Relaxed crystal structures

Li3VH6 (R-3), relaxed in r2SCAN:
{"group": "R-3", "cell": {"a": 8.211, "c": 9.344}, "sites": [["V", "3a", 0, 0, 0], ["V", "3b", 0, 0, 0.5], ["Li", "18f", 0.9618, 0.2338, 0.2901], ["H", "18f", 0.8315, 0.7973, 0.0944], ["H", "18f", 0.1545, 0.1841, 0.3845]]}

Na2LiVH6 (P21/c), relaxed in r2SCAN:
{"group": "P2_1/n", "cell": {"a": 5.254, "b": 5.271, "c": 7.44, "beta": 90.44}, "sites": [["V", "2a", 0, 0, 0], ["Li", "2d", 0, 0, 0.5], ["Na", "4e", 0.9954, 0.4819, 0.253], ["H", "4e", 0.0428, 0.0141, 0.2377], ["H", "4e", 0.2376, 0.2886, 0.525], ["H", "4e", 0.2154, 0.2598, 0.9801]]}

Mg2VH6 (P42/mnm), relaxed in r2SCAN:
{"group": "P4_2/mnm", "cell": {"a": 4.406, "c": 8.823}, "sites": [["V", "2a", 0, 0, 0], ["Mg", "4e", 0, 0, 0.334], ["H", "4f", 0.296, 0.296, 0], ["H", "8j", 0.3096, 0.3096, 0.3397]]}

LiVAlH6 (P-31c), relaxed in r2SCAN:
{"group": "P-31c", "cell": {"a": 4.612, "c": 7.937}, "sites": [["V", "2b", 0, 0, 0], ["Li", "2c", "1/3", "2/3", 0.25], ["Al", "2d", "2/3", "1/3", 0.25], ["H", "12i", 0.3567, 0.0248, 0.1265]]}

Li2MgVH6 (R3), relaxed in r2SCAN:
{"group": "R3", "cell": {"a": 4.89, "c": 12.894}, "sites": [["V", "3a", 0, 0, 0], ["Mg", "3a", 0, 0, 0.5089], ["Li", "3a", 0, 0, 0.2951], ["Li", "3a", 0, 0, 0.7822], ["H", "9b", 0.0477, 0.3465, 0.0728], ["H", "9b", 0.6311, 0.9474, 0.5771]]}

LiVBeH5 (C2/c), relaxed in r2SCAN:
{"group": "C2/c", "cell": {"a": 5.979, "b": 7.514, "c": 6.319, "beta": 114.84}, "sites": [["Li", "4e", 0, 0.3398, 0.25], ["V", "4a", 0, 0, 0], ["Be", "4e", 0, 0.6842, 0.25], ["H", "4e", 0, 0.1022, 0.25], ["H", "8f", 0.1066, 0.2217, 0.6146], ["H", "8f", 0.1729, 0.4443, 0.9094]]}

Li2VBeH6 (P21), relaxed in r2SCAN:
{"group": "P2_1", "cell": {"a": 8.161, "b": 4.292, "c": 5.783, "beta": 123.69}, "sites": [["V", "2a", 0.6445, 0.76, 0.7266], ["Li", "2a", 0.6545, 0.7501, 0.2571], ["Li", "2a", 0.0739, 0.7581, 0.306], ["Be", "2a", 0.7723, 0.3372, 0.0711], ["H", "2a", 0.766, 0.0002, 0.0568], ["H", "2a", 0.1397, 0.9961, 0.0611], ["H", "2a", 0.4202, 1.0013, 0.072], ["H", "2a", 0.1278, 0.9409, 0.6484], ["H", "2a", 0.7704, -0.0697, 0.5899], ["H", "2a", 0.4254, -0.0042, 0.5543]]}

Li2VBeH6 (P-1), relaxed in r2SCAN:
{"group": "P-1", "cell": {"a": 5.266, "b": 5.345, "c": 7.294, "alpha": 92.56, "beta": 58.91, "gamma": 79.9}, "sites": [["V", "1a", 0, 0, 0], ["V", "1c", 0, 0.5, 0], ["Be", "2i", -0.0557, 0.2669, 0.3474], ["Li", "2i", 0.2938, 0.7954, 0.2254], ["Li", "2i", 0.5873, 0.706, 0.5619], ["H", "2i", -0.1451, 0.0505, 0.2855], ["H", "2i", -0.0396, 0.5119, 0.2655], ["H", "2i", 0.1884, 0.1502, 0.3665], ["H", "2i", 0.6699, 0.3524, 0.558], ["H", "2i", 0.2818, 0.1958, 0.917], ["H", "2i", 0.7267, 0.2977, 0.0416]]}
